Relaxed structures from a DFT study of gaseous Al(OAc)2; name: bis(acetato)aluminium

They can include metastable forms and fragments. An ion may have rearranged or come apart. Learned potentials proposed many of the starting structures.

The neutral form of Al(OAc)2 (1 Al, 4 C, 6 H and 4 O atoms, doublet), relaxed in ωB97X-D3(BJ):
15
pbc="F F F"
Al 0.303 -0.421 1.284
O 1.217 0.937 0.326
C 0.401 1.812 0.796
C 0.57 3.266 0.484
O -0.514 1.372 1.549
H 0.797 3.393 -0.583
H 1.433 3.641 1.057
H -0.327 3.829 0.766
O 0.91 -1.921 0.13
C -0.282 -1.977 -0.289
C -0.754 -3.01 -1.262
O -1.094 -1.107 0.198
H 0.097 -3.479 -1.771
H -1.446 -2.556 -1.984
H -1.309 -3.778 -0.701

The cation of Al(OAc)2 (1 Al, 4 C, 6 H and 4 O atoms, charge +1, singlet), relaxed in ωB97X-D3(BJ):
15
pbc="F F F"
Al -0.008 0.01 -0.027
O 0.859 1.517 -0.538
C 0.417 2.054 0.555
C 0.733 3.436 0.969
O -0.304 1.244 1.265
H 0.922 4.064 0.089
H 1.658 3.388 1.569
H -0.069 3.836 1.602
O 0.594 -1.693 0.104
C -0.435 -2.036 -0.606
C -0.737 -3.435 -0.969
O -1.182 -1.031 -0.936
H 0.196 -3.978 -1.169
H -1.429 -3.473 -1.818
H -1.216 -3.902 -0.091

The anion of Al(OAc)2 (1 Al, 4 C, 6 H and 4 O atoms, charge -1, singlet), relaxed in ωB97X-D3(BJ):
15
pbc="F F F"
Al 2.727 -0.222 -0.221
O -0.026 1.747 0.156
C 0.308 1.234 -0.906
C -0.68 1.063 -2.048
O 1.504 0.775 -1.169
H -1.585 1.661 -1.873
H -0.948 -0.005 -2.086
H -0.213 1.334 -3.007
O 1.528 -1.029 0.918
C 0.246 -1.283 0.86
C -0.501 -0.963 2.145
O -0.335 -1.724 -0.124
H -0.576 0.134 2.21
H 0.062 -1.322 3.019
H -1.51 -1.399 2.127
